Relaxed surfaces of Na4Al3HSi3O13 (R3c)

Miller indices refer to the conventional cell with roughly a = 12.5 Å, c = 15.2 Å. A slab's termination, or an adsorbate's site, needn't be the most stable one. Unless it was free, the lattice is the bulk crystal's, which may come from another functional.

A (12-32) slab with H2O added as an adsorbate (18 Al, 8 H, 24 Na, 79 O and 18 Si atoms), relaxed in r2SCAN with the first 41 atoms held:
147
Lattice="12.2957 0 0 -0.0763 15.1366 0 0 0 26.391" pbc="T T F"
O 7.908 6.867 6.454
O 11.366 11.512 6.792
O 4.153 3.628 6.853
O 7.676 13.926 7.327
H 1.777 0.112 7.51
Si 6.203 14.452 7.49
Si 9.014 7.076 7.632
H 1.877 7.786 7.572
Na 0.701 10.198 7.631
O 5.044 13.388 7.558
Al 9.286 14.569 7.606
Al 6.558 6.994 7.656
O 9.474 1.094 7.799
Na 2.378 2.737 7.845
O 10.307 6.016 7.767
O 9.685 8.522 7.818
O 5.999 8.666 7.842
O 5.968 0.77 7.858
O 5.209 5.944 8.02
Si 4.679 4.367 8.13
Si 10.882 11.945 8.207
O 10.422 13.591 8.287
O 1.826 0.561 8.359
O 1.69 8.28 8.378
Al 4.667 11.933 8.418
Al 10.765 4.613 8.55
O 6.016 3.622 8.81
O 6.037 11.096 8.844
O 9.539 11.21 8.835
O 9.512 3.519 8.854
O 7.942 6.811 8.856
Al 6.275 1.938 9.187
Si 9.354 1.937 9.195
Si 6.23 9.519 9.183
Al 9.316 9.517 9.204
O 3.429 4.245 9.26
Na 12.128 7.515 9.348
O 12.126 11.843 9.27
Na 12.09 15.083 9.348
O 12.223 4.275 9.37
O 3.326 11.836 9.382
Na 3.678 7.428 9.25
Na 3.411 0.165 9.745
O 7.883 1.671 9.813
Na 7.508 4.853 9.873
O 7.696 9.509 9.883
Na 7.862 11.909 10.038
O 10.446 1.404 10.266
O 5.178 9.011 10.311
O 5.214 1.392 10.445
O 10.419 8.98 10.46
Al 3.252 4.527 10.94
Si 0.141 4.516 10.981
Si 3.134 12.038 11.003
Al 0.066 12.054 10.963
O 3.375 13.622 11.25
H 8.686 13.83 11.154
O 12.036 6.078 11.261
O 3.481 6.224 11.328
O 1.62 4.094 11.44
H 8.607 6.104 11.439
O 1.677 11.519 11.439
O 12.158 13.74 11.385
O 7.956 13.473 11.675
O 11.376 3.617 11.811
Na 7.623 8.128 11.781
O 4.304 11.239 11.81
Al 10.931 1.934 11.88
Si 4.744 1.975 11.897
O 4.374 3.554 11.883
Al 4.685 9.528 11.901
Si 10.739 9.589 11.921
O 11.193 11.147 11.921
O 7.959 5.712 12.038
Na 7.774 0.713 12.051
O 3.408 1.111 12.248
O 12.277 0.992 12.423
O 3.306 8.618 12.435
O 11.965 8.717 12.536
Al -0.012 7.021 12.724
Si 3.141 7.025 12.697
Na 5.95 12.804 12.678
Al 3.155 14.57 12.716
O 9.369 9.503 12.818
Si 0.088 14.544 12.784
O 5.952 1.732 12.946
O 9.608 1.899 13.022
Na 9.828 4.755 13.035
O 5.981 9.227 13.043
Na 1.698 2.376 13.058
Na 5.857 4.977 13.148
Na 9.738 12.596 13.084
O 1.622 6.794 13.229
Na 1.564 9.954 13.157
O 1.581 14.327 13.386
O 4.421 14.065 13.759
O 4.089 6.421 13.873
O 11.29 14.045 13.869
O 11.25 6.43 14.023
Al 9.041 9.588 14.515
Si 9.409 1.972 14.643
Al 6.242 1.937 14.67
Si 6.058 9.341 14.67
H 1.016 11.793 14.706
Na 1.954 5.201 14.83
O 7.908 1.482 14.955
O 6.027 3.622 15.023
O 5.88 10.928 15.048
O 8.796 11.358 14.971
O 6.623 13.594 15.01
O 9.625 3.559 15.082
O 7.559 8.892 15.117
O 1.825 3.063 15.184
O 1.531 11.128 15.177
Si 5.09 14.235 15.238
O 10.242 8.617 15.34
Si 10.935 7.153 15.437
O 10.403 1.033 15.492
H 2.715 2.92 15.522
Al 4.342 6.927 15.548
O 4.897 8.58 15.472
O 5.369 0.695 15.57
Al 7.086 12.024 15.582
Al 11.18 14.567 15.579
Na 3.719 11.251 15.827
Na 2.003 13.69 15.771
Al 8.999 4.748 16.146
Na 0.318 1.855 16.241
H 0.915 7.203 16.192
O 9.993 13.415 16.227
O 5.407 5.833 16.303
O 9.942 6.17 16.285
O 2.71 6.816 16.297
O -0.004 7.526 16.293
Na 12.178 9.997 16.349
O 4.238 13.476 16.338
O 0.32 14.836 16.4
Na 8.128 14.833 16.35
Si 5.962 4.32 16.543
Si 9.409 11.952 16.551
O 7.567 4.548 16.964
O 7.88 12.173 17.123
H 2.784 6.523 17.211
O 10.247 10.79 17.186
Na 8.933 8.88 17.309
Na 4.459 1.404 17.49
O 5.169 3.4 17.539

A (12-32) slab with NH3 added as an adsorbate (18 Al, 9 H, 1 N, 24 Na, 78 O and 18 Si atoms), relaxed in r2SCAN with the first 41 atoms held:
148
Lattice="12.2957 0 0 -0.0763 15.1366 0 0 0 26.391" pbc="T T F"
O 7.908 6.867 6.454
O 11.366 11.512 6.792
O 4.153 3.628 6.853
O 7.676 13.926 7.327
H 1.777 0.112 7.51
Si 6.203 14.452 7.49
Si 9.014 7.076 7.632
H 1.877 7.786 7.572
Na 0.701 10.198 7.631
O 5.044 13.388 7.558
Al 9.286 14.569 7.606
Al 6.558 6.994 7.656
O 9.474 1.094 7.799
Na 2.378 2.737 7.845
O 10.307 6.016 7.767
O 9.685 8.522 7.818
O 5.999 8.666 7.842
O 5.968 0.77 7.858
O 5.209 5.944 8.02
Si 4.679 4.367 8.13
Si 10.882 11.945 8.207
O 10.422 13.591 8.287
O 1.826 0.561 8.359
O 1.69 8.28 8.378
Al 4.667 11.933 8.418
Al 10.765 4.613 8.55
O 6.016 3.622 8.81
O 6.037 11.096 8.844
O 9.539 11.21 8.835
O 9.512 3.519 8.854
O 7.942 6.811 8.856
Al 6.275 1.938 9.187
Si 9.354 1.937 9.195
Si 6.23 9.519 9.183
Al 9.316 9.517 9.204
O 3.429 4.245 9.26
Na 12.128 7.515 9.348
O 12.126 11.843 9.27
Na 12.09 15.083 9.348
O 12.223 4.275 9.37
O 3.326 11.836 9.382
Na 3.672 7.418 9.261
Na 3.41 0.16 9.74
O 7.883 1.669 9.813
Na 7.514 4.848 9.858
O 7.696 9.509 9.883
Na 7.864 11.908 10.037
O 10.446 1.41 10.273
O 5.18 9.009 10.316
O 5.205 1.388 10.439
O 10.428 8.989 10.451
Al 3.247 4.52 10.942
Si 0.143 4.522 10.977
Si 3.141 12.038 11.004
Al 0.073 12.068 10.96
O 12.058 6.092 11.232
O 3.394 13.622 11.248
H 8.701 13.819 11.157
O 1.617 4.081 11.433
O 3.475 6.21 11.354
O 1.681 11.529 11.44
O 12.18 13.759 11.381
H 8.567 6.094 11.453
O 7.97 13.47 11.682
O 11.369 3.637 11.812
Na 7.627 8.136 11.783
O 4.3 11.228 11.817
Al 10.956 1.944 11.882
Si 4.757 1.974 11.896
O 4.376 3.548 11.88
Al 4.677 9.514 11.909
Si 10.746 9.604 11.91
O 11.198 11.163 11.916
Na 7.808 0.714 12.045
O 7.91 5.693 12.036
O 3.431 1.113 12.287
O 0.023 1.017 12.424
O 3.303 8.6 12.454
O 11.973 8.731 12.521
Al -0.035 7.032 12.703
Si 3.114 7.005 12.72
Na 5.977 12.782 12.673
Al 3.182 14.563 12.719
O 9.375 9.516 12.802
Si 0.117 14.564 12.78
O 5.984 1.745 12.926
O 9.64 1.89 13.034
Na 9.788 4.746 13.029
Na 1.743 2.453 13.132
Na 5.849 4.95 13.114
O 5.978 9.23 13.054
Na 9.762 12.606 13.092
O 1.596 6.787 13.242
Na 1.559 9.96 13.152
O 1.606 14.326 13.387
O 4.445 14.028 13.757
O 4.083 6.429 13.897
O 11.315 14.07 13.863
O 11.197 6.391 13.956
Al 9.099 9.575 14.51
Al 6.262 1.928 14.653
Si 9.424 1.963 14.651
Si 6.108 9.345 14.674
O 7.922 1.467 14.949
H 0.975 11.687 14.872
O 6.036 3.61 15.022
Na 1.042 5.398 14.978
O 8.842 11.349 14.973
O 6.649 13.583 15.031
O 9.628 3.55 15.094
O 7.607 8.878 15.095
O 5.929 10.922 15.076
O 1.669 3.316 15.248
O 1.572 11.02 15.231
Si 5.115 14.226 15.234
O 10.323 8.611 15.298
Si 10.995 7.117 15.426
O 5.376 0.691 15.536
O 10.405 1.024 15.516
Al 4.434 6.917 15.52
O 4.961 8.569 15.499
H 2.581 3.34 15.556
Al 7.147 12.018 15.594
Al 11.22 14.577 15.577
Na 2.025 13.709 15.745
Na 3.756 11.307 15.782
Al 8.98 4.751 16.136
O 9.868 6.201 16.229
O 0.102 7.249 16.17
O 10.077 13.385 16.231
Na 0.3 1.904 16.264
O 5.386 5.79 16.343
Na 12.198 9.771 16.31
O 4.246 13.496 16.342
H 1.837 7.185 16.421
Na 8.189 14.815 16.355
O 0.369 14.886 16.375
Si 5.963 4.275 16.553
Si 9.477 11.924 16.551
N 2.839 7.039 16.708
O 7.561 4.513 16.976
O 7.952 12.18 17.128
O 10.302 10.744 17.169
H 2.858 6.216 17.307
H 3.051 7.817 17.329
Na 9.074 8.747 17.276
Na 4.396 1.374 17.422
O 5.15 3.36 17.538

A (12-32) slab with NH3 added as an adsorbate (18 Al, 9 H, 1 N, 24 Na, 78 O and 18 Si atoms), relaxed in r2SCAN with the first 41 atoms held:
148
Lattice="12.2957 0 0 -0.0763 15.1366 0 0 0 26.391" pbc="T T F"
O 7.908 6.867 6.454
O 11.366 11.512 6.792
O 4.153 3.628 6.853
O 7.676 13.926 7.327
H 1.777 0.112 7.51
Si 6.203 14.452 7.49
Si 9.014 7.076 7.632
H 1.877 7.786 7.572
Na 0.701 10.198 7.631
O 5.044 13.388 7.558
Al 9.286 14.569 7.606
Al 6.558 6.994 7.656
O 9.474 1.094 7.799
Na 2.378 2.737 7.845
O 10.307 6.016 7.767
O 9.685 8.522 7.818
O 5.999 8.666 7.842
O 5.968 0.77 7.858
O 5.209 5.944 8.02
Si 4.679 4.367 8.13
Si 10.882 11.945 8.207
O 10.422 13.591 8.287
O 1.826 0.561 8.359
O 1.69 8.28 8.378
Al 4.667 11.933 8.418
Al 10.765 4.613 8.55
O 6.016 3.622 8.81
O 6.037 11.096 8.844
O 9.539 11.21 8.835
O 9.512 3.519 8.854
O 7.942 6.811 8.856
Al 6.275 1.938 9.187
Si 9.354 1.937 9.195
Si 6.23 9.519 9.183
Al 9.316 9.517 9.204
O 3.429 4.245 9.26
Na 12.128 7.515 9.348
O 12.126 11.843 9.27
Na 12.09 15.083 9.348
O 12.223 4.275 9.37
O 3.326 11.836 9.382
Na 3.668 7.413 9.252
Na 3.416 0.144 9.721
O 7.881 1.672 9.812
Na 7.549 4.831 9.821
O 7.696 9.508 9.883
Na 7.869 11.906 10.04
O 10.442 1.413 10.278
O 5.185 9.01 10.323
O 5.195 1.376 10.428
O 10.442 8.986 10.44
Al 3.224 4.509 10.935
Si 0.137 4.52 10.984
Si 3.136 12.038 11.002
Al 0.071 12.069 10.963
O 3.38 13.623 11.239
H 8.709 13.826 11.155
O 12.118 6.098 11.258
O 3.421 6.21 11.324
O 1.606 4.041 11.419
H 8.582 6.046 11.438
O 1.68 11.528 11.443
O 12.16 13.761 11.383
O 7.97 13.478 11.67
O 11.334 3.659 11.808
Na 7.647 8.123 11.78
O 4.3 11.232 11.812
Si 4.745 1.96 11.884
Al 10.942 1.962 11.89
O 4.358 3.532 11.861
Al 4.689 9.524 11.915
Si 10.771 9.585 11.905
O 11.214 11.149 11.92
Na 7.825 0.721 12.045
O 7.902 5.67 12.009
O 3.43 1.1 12.299
O 0.018 1.036 12.425
O 3.343 8.584 12.487
O 12.002 8.712 12.51
Na 5.972 12.822 12.635
Si 3.138 6.988 12.711
Al 3.153 14.549 12.716
Al 0.01 7.014 12.751
O 9.386 9.513 12.781
Si 0.092 14.581 12.776
O 5.987 1.755 12.903
O 9.634 1.87 13.047
Na 5.974 4.752 12.982
Na 1.766 2.509 13.13
Na 9.778 4.791 13.14
O 5.986 9.272 13.076
Na 9.76 12.595 13.084
Na 1.567 9.964 13.185
O 1.651 6.789 13.321
O 1.577 14.327 13.385
O 4.195 6.353 13.804
O 4.393 13.962 13.754
O 11.28 14.098 13.855
O 11.224 6.398 13.984
Al 9.122 9.577 14.49
Al 6.229 1.896 14.645
Si 9.392 1.97 14.661
Si 6.138 9.322 14.694
O 7.891 1.439 14.938
O 5.937 3.568 15.02
O 8.813 11.339 14.973
H 0.894 11.625 14.973
O 6.598 13.512 15.011
O 9.556 3.542 15.103
O 7.64 8.855 15.069
O 1.689 3.422 15.221
O 5.888 10.845 15.216
Si 5.075 14.177 15.219
Na 1.171 5.595 15.273
Al 4.781 6.748 15.345
O 10.352 8.638 15.263
O 1.563 11.003 15.28
O 5.351 0.639 15.489
O 10.376 1.037 15.55
H 2.596 3.435 15.547
Si 10.92 7.098 15.451
O 5.067 8.41 15.503
Al 7.125 11.976 15.618
Al 11.193 14.587 15.576
Na 1.979 13.651 15.704
Na 3.714 11.291 15.923
Na 0.386 1.89 16.071
O 9.681 6.254 16.136
O 10.069 13.378 16.22
Al 9.039 4.663 16.34
O 12.228 7.181 16.344
Na 8.147 14.768 16.304
O 0.359 14.891 16.349
Na 12.229 9.636 16.391
O 4.207 13.499 16.363
O 5.1 5.587 16.485
Si 5.904 4.131 16.591
Si 9.47 11.917 16.551
O 7.459 4.544 16.938
O 7.949 12.192 17.133
Na 9.131 8.702 17.243
O 10.297 10.739 17.167
Na 4.363 1.157 17.415
O 5.243 3.096 17.567
H 10.276 3.015 17.857
N 10.063 4.005 17.932
H 10.931 4.514 18.077
H 9.482 4.126 18.757

A (12-32) slab with NH3 added as an adsorbate (18 Al, 9 H, 1 N, 24 Na, 78 O and 18 Si atoms), relaxed in r2SCAN with the first 41 atoms held:
148
Lattice="12.2957 0 0 -0.0763 15.1366 0 0 0 26.391" pbc="T T F"
O 7.908 6.867 6.454
O 11.366 11.512 6.792
O 4.153 3.628 6.853
O 7.676 13.926 7.327
H 1.777 0.112 7.51
Si 6.203 14.452 7.49
Si 9.014 7.076 7.632
H 1.877 7.786 7.572
Na 0.701 10.198 7.631
O 5.044 13.388 7.558
Al 9.286 14.569 7.606
Al 6.558 6.994 7.656
O 9.474 1.094 7.799
Na 2.378 2.737 7.845
O 10.307 6.016 7.767
O 9.685 8.522 7.818
O 5.999 8.666 7.842
O 5.968 0.77 7.858
O 5.209 5.944 8.02
Si 4.679 4.367 8.13
Si 10.882 11.945 8.207
O 10.422 13.591 8.287
O 1.826 0.561 8.359
O 1.69 8.28 8.378
Al 4.667 11.933 8.418
Al 10.765 4.613 8.55
O 6.016 3.622 8.81
O 6.037 11.096 8.844
O 9.539 11.21 8.835
O 9.512 3.519 8.854
O 7.942 6.811 8.856
Al 6.275 1.938 9.187
Si 9.354 1.937 9.195
Si 6.23 9.519 9.183
Al 9.316 9.517 9.204
O 3.429 4.245 9.26
Na 12.128 7.515 9.348
O 12.126 11.843 9.27
Na 12.09 15.083 9.348
O 12.223 4.275 9.37
O 3.326 11.836 9.382
Na 3.667 7.413 9.247
Na 3.405 0.184 9.75
O 7.882 1.673 9.812
Na 7.539 4.839 9.838
O 7.694 9.506 9.885
Na 7.868 11.909 10.046
O 10.441 1.408 10.274
O 5.169 9.011 10.306
O 10.43 8.984 10.45
O 5.223 1.385 10.457
Al 3.229 4.511 10.937
Si 0.145 4.511 10.983
Al 0.07 12.066 10.961
Si 3.138 12.051 11.001
O 3.395 13.633 11.24
H 8.694 13.831 11.179
O 12.107 6.084 11.264
O 3.421 6.213 11.321
O 1.613 4.037 11.421
O 1.681 11.54 11.44
O 12.158 13.758 11.374
H 8.583 6.054 11.486
O 7.961 13.47 11.692
O 11.349 3.638 11.802
Na 7.657 8.138 11.788
O 4.295 11.239 11.813
Al 10.935 1.947 11.888
Si 4.745 1.976 11.903
O 4.376 3.552 11.863
Al 4.669 9.528 11.892
Si 10.769 9.581 11.914
O 11.218 11.143 11.923
O 7.908 5.654 12.048
Na 7.775 0.72 12.067
O 3.407 1.127 12.272
O 0.004 1.02 12.424
O 3.321 8.592 12.468
O 12.001 8.705 12.511
Si 3.126 6.996 12.703
Na 5.97 12.797 12.687
Al 3.174 14.576 12.711
Al 0.006 7.007 12.754
O 9.395 9.508 12.805
Si 0.101 14.568 12.768
O 5.949 1.761 12.965
O 9.617 1.889 13.041
Na 5.958 4.763 13.019
O 5.981 9.274 13.028
Na 9.827 4.756 13.075
Na 9.764 12.587 13.098
Na 1.715 2.49 13.164
Na 1.555 9.972 13.162
O 1.645 6.773 13.316
O 1.594 14.33 13.363
O 4.19 6.386 13.804
O 4.438 14.055 13.752
O 11.308 14.069 13.859
O 11.193 6.408 13.976
Al 9.105 9.573 14.513
Si 6.127 9.374 14.642
Al 6.22 1.898 14.708
Si 9.396 1.957 14.661
H 0.841 11.611 14.946
O 7.895 1.448 14.961
O 7.603 8.854 15.039
O 8.828 11.34 14.986
O 9.577 3.544 15.105
O 6.001 3.595 15.06
O 5.918 10.915 15.112
O 6.626 13.574 15.052
O 1.551 11.027 15.237
Si 5.081 14.202 15.25
O 1.646 3.377 15.253
Na 1.203 5.57 15.311
Al 4.792 6.855 15.317
O 10.313 8.627 15.309
Si 10.969 7.122 15.449
O 10.399 1.031 15.517
O 4.997 8.533 15.455
O 5.335 0.66 15.592
H 2.545 3.351 15.596
Al 7.141 12.019 15.622
Na 1.977 13.604 15.596
Al 11.199 14.583 15.568
Na 3.717 11.22 15.871
Al 8.951 4.757 16.142
O 9.798 6.222 16.208
O 10.055 13.399 16.22
Na 0.348 1.906 16.283
O 0.02 7.264 16.26
O 4.207 13.4 16.302
O 5.265 5.726 16.426
Na -0.023 9.666 16.381
Na 8.149 14.812 16.397
O 0.367 14.855 16.356
Si 5.944 4.222 16.607
Si 9.485 11.928 16.556
O 7.524 4.565 16.978
O 7.962 12.174 17.146
O 10.35 10.776 17.17
Na 9.279 8.753 17.383
Na 4.25 1.393 17.537
O 5.208 3.285 17.608
H 1.606 14.942 17.734
H 3.063 14.234 18.002
N 2.476 15.017 18.293
H 2.224 14.857 19.261

A (02-21) slab (18 Al, 6 H, 24 Na, 78 O and 18 Si atoms), relaxed in r2SCAN with the first 66 atoms held:
144
Lattice="12.2957 0 0 -6.0716 10.6921 0 0 0 30.4392" pbc="T T F"
Na 3.739 0.147 11.695
Na 7.938 7.365 11.702
Na 12.281 0.009 11.798
Na 7.9 2.554 12.455
O -4.112 9.551 12.614
O 3.517 3.081 12.849
O -1.608 6.108 12.87
H -3.326 9.094 12.938
O 3.593 9.106 12.858
O 0.021 3.038 12.953
O 5.33 6.065 12.972
O 0.119 9.152 12.979
O 5.292 0.925 13.263
O 10.65 1.036 13.256
O 7.894 5.611 13.259
O 7.856 0.505 13.597
O 9.73 3.489 13.574
O 6.227 3.6 13.603
Si -1.275 2.527 13.789
Al 4.864 2.529 13.81
Al -2.789 5.209 13.79
Si 6.421 5.2 13.809
Si 0.311 10.541 13.802
Al 3.397 10.563 13.801
Na 1.756 3.811 14.217
Na 3.777 7.288 14.225
Na 0.023 7.144 14.321
Na -4.353 9.697 14.978
O 1.998 5.995 15.137
O -0.904 2.556 15.372
O 6.228 5.517 15.393
O 0.118 10.207 15.381
O 4.434 2.513 15.502
H 2.784 5.537 15.461
O -2.593 5.617 15.476
O 3.62 10.198 15.495
O 1.846 2.077 15.786
O -1.675 8.055 15.779
O 5.282 8.192 15.781
O 3.479 0.055 16.12
O -4.263 7.644 16.097
O 6.207 10.635 16.126
Al 0.241 1.657 16.332
Si 3.321 1.66 16.325
Si -2.789 6.997 16.312
Al 6.427 6.989 16.312
Al -1.245 9.658 16.324
Si 4.911 9.676 16.332
Na 7.862 0.252 16.747
Na 9.887 3.726 16.74
Na 6.133 3.588 16.844
Na 1.752 6.133 17.501
O 8.108 2.438 17.659
O 3.516 1.993 17.904
O -2.631 6.66 17.895
O 4.54 9.687 17.915
O 0.042 2.039 18.025
H 8.893 1.981 17.984
O 6.169 6.617 17.998
O -0.818 9.644 18.017
O -0.856 4.504 18.308
O 4.502 4.615 18.301
O 1.746 9.189 18.304
O 1.708 4.083 18.642
O 3.582 7.068 18.62
O 0.079 7.179 18.649
Na -4.229 9.601 7.467
O 1.304 2.096 7.99
O -1.783 8.718 7.991
O 5.849 7.891 8.093
O 12.146 0.018 8.449
O 7.421 5.562 8.432
O 5.888 0.325 8.521
O 10.832 2.422 8.638
Si -0.114 1.663 8.712
Si -1.409 10.116 8.792
O 3.156 0.102 8.912
Si 6.921 6.947 8.971
Al 5.371 9.264 8.976
Na 9.482 4.311 9.058
Al 2.343 1.586 9.295
O -4.19 8.089 9.266
Na 7.86 0.542 9.378
Na 6.411 3.721 9.376
Al -2.461 7.963 9.423
Na 1.829 6.058 10.018
H 9.12 2.401 10.087
O 8.185 2.616 10.201
O 0.634 1.761 10.316
O -2.318 6.516 10.33
O -1.292 9.243 10.341
O 4.383 9.52 10.337
O 3.516 2.202 10.378
O 6.181 6.863 10.432
O 4.492 4.563 10.73
O 1.806 9.22 10.742
O -0.787 4.518 10.752
O 1.899 4.132 11.098
O 0.143 6.985 11.133
O 3.448 7.161 11.104
Al 0.357 3.323 11.274
Si 3.392 3.523 11.304
Si -1.133 5.987 11.322
Al 4.878 6.159 11.313
Al 0.205 8.72 11.296
Si 3.274 8.761 11.301
Si 4.872 6.111 18.837
Si 0.225 3.423 18.874
Al 3.324 3.418 18.886
Al -1.291 6.111 18.868
Si 0.274 8.786 18.877
Al 3.365 8.812 18.866
Na -4.264 7.601 19.34
Na 12.102 0.119 19.501
Na 3.703 0.225 19.548
Na 7.401 2.655 19.704
O -4.314 9.753 19.948
O 7.952 0.667 20.166
O 9.323 3.642 20.185
O -0.099 3.05 20.432
O 5.331 6.114 20.408
O 3.638 2.843 20.475
O -1.943 6.138 20.503
O 0.125 9.127 20.456
O 3.669 9.382 20.504
H -4.285 9.739 20.91
Si 9.434 4.954 21.149
Si 9.106 0.063 21.153
Al 10.608 2.826 21.169
Al 0.595 10.643 21.208
O 5.29 0.978 21.35
O 6.07 3.455 21.34
Al 6.376 5.095 21.265
O 10.289 1.136 21.438
O 7.981 5.613 21.489
Si 4.726 2.496 21.681
Na 2.386 7.976 22.005
Na 2.236 3.791 22.227
O -1.957 4.224 22.315
Na -0.454 6.001 22.333
O 1.979 10.271 22.331
O 1.681 5.98 22.709
O 4.068 2.828 23.051
H 1.975 5.933 23.623

A (12-32) slab (18 Al, 6 H, 24 Na, 78 O and 18 Si atoms), relaxed in r2SCAN with the first 60 atoms held:
144
Lattice="12.2957 0 0 -0.0763 15.1366 0 0 0 26.4027" pbc="T T F"
O 4.32 6.463 10.98
O 11.287 14.038 10.974
O 1.732 6.78 11.392
O 1.556 14.371 11.396
Na 1.638 2.384 11.658
Na 9.773 4.907 11.742
Na 1.604 9.945 11.655
Na 9.734 12.468 11.748
O 9.55 1.756 11.853
Na 6.018 5.003 11.886
O 6.075 9.331 11.865
Na 5.98 12.571 11.886
O 6.054 1.762 11.965
Al 0.127 6.994 12.048
Si 3.207 6.993 12.04
O 9.577 9.301 11.975
Al 3.168 14.573 12.031
Si 0.082 14.574 12.052
O 12.261 1.015 12.391
O 3.468 1.129 12.4
O 3.364 8.575 12.381
O 12.164 8.678 12.425
Na 7.79 0.611 12.9
Si 4.758 1.965 12.924
Al 10.898 1.957 12.943
O 4.387 3.549 12.918
Na 7.747 8.18 12.907
Al 4.712 9.534 12.936
Si 10.868 9.513 12.938
O 11.239 11.096 12.914
O 11.325 3.65 12.962
O 7.993 5.815 13.038
O 4.282 11.226 12.957
O 7.955 13.383 13.038
O 1.594 3.936 13.417
O 3.402 6.153 13.417
O 1.694 11.508 13.394
O 12.186 13.748 13.439
H 8.779 6.138 13.497
O 12.224 6.07 13.516
O 3.364 13.626 13.484
H 8.741 13.706 13.497
Si 0.12 4.485 13.829
Al 3.206 4.466 13.82
Si 3.168 12.047 13.813
Al 0.089 12.054 13.816
O 5.129 1.41 14.407
O 10.497 8.976 14.428
O 10.468 1.407 14.544
O 5.139 8.982 14.538
O 7.88 1.724 14.956
O 7.703 9.315 14.96
Na 7.752 4.889 15.219
Na 7.709 12.465 15.222
Na 3.587 7.412 15.312
Na 3.548 14.987 15.306
O 12.223 4.275 15.429
O 3.326 11.836 15.417
Na 12.128 7.515 15.45
Na 12.09 15.083 15.45
O 7.453 4.419 7.636
O 8.166 11.83 7.815
Na 7.053 0.575 7.882
O 4.743 3.636 7.947
Na 3.332 1.917 8.254
O 11.522 5.798 8.349
Na 7.725 7.363 8.268
O 10.686 13.127 8.282
Si 5.97 4.488 8.366
O 3.336 14.568 8.412
O 5.767 6.111 8.614
Na 11.791 3.544 8.716
Si 9.499 12.097 8.689
O 5.964 13.793 8.725
Na 12.139 9.967 8.945
Al 7.068 12.513 9.032
Al 8.378 4.398 9.119
Na 1.445 13.665 9.149
O 10.279 0.826 9.326
O 10.428 8.187 9.253
Si 4.631 14.63 9.317
O 5.235 1.057 9.356
O 1.642 3.293 9.416
H 2.52 3.691 9.399
Si 10.632 6.552 9.417
O 5.221 8.847 9.397
Na 1.232 5.64 9.473
O 9.063 5.953 9.49
Al 4.719 7.185 9.465
O 10.057 10.833 9.511
Al 10.299 14.277 9.595
O 9.611 3.318 9.688
O 7.842 1.377 9.842
O 7.786 9.076 9.824
O 1.469 11.348 9.825
O 8.718 13.195 9.782
O 6.662 3.858 9.883
O 6.249 11.268 9.987
Na 3.733 11.688 10.04
Si 9.351 1.8 10.244
Al 9.47 9.295 10.228
Al 6.308 2.069 10.3
Si 6.342 9.63 10.294
H 0.984 11.833 10.507
O 4.346 13.969 10.809
O 11.298 6.336 10.891
O 3.55 4.452 15.503
O 12.04 12.027 15.497
Si 9.337 1.871 15.642
Al 6.264 1.915 15.678
Si 6.253 9.435 15.652
Al 9.335 9.507 15.671
O 9.53 3.478 15.949
O 6.039 3.61 15.927
O 9.532 11.217 15.899
O 8.094 6.788 15.966
O 6.016 11.032 15.966
O 7.512 14.356 15.992
O 1.717 8.356 16.24
O 1.81 0.668 16.281
Al 10.782 4.531 16.317
Al 4.758 12.071 16.34
Si 4.795 4.442 16.614
Si 10.788 12.02 16.605
O 5.376 5.963 16.765
O 10.233 13.547 16.804
O 5.823 0.893 17.003
O 9.554 1.038 16.981
Na 2.484 2.711 16.997
O 9.801 8.5 17.003
O 6.07 8.586 16.981
Na 0.883 10.364 16.957
H 1.787 0.215 17.131
O 10.441 5.987 17.075
H 1.852 7.945 17.101
O 5.152 13.522 17.074
Al 6.716 6.975 17.19
Si 9.158 7.04 17.205
Al 8.873 14.548 17.213
Si 6.427 14.59 17.216
O 4.185 3.77 17.911
O 11.404 11.31 17.88
O 8.051 6.839 18.377
O 7.527 14.404 18.398
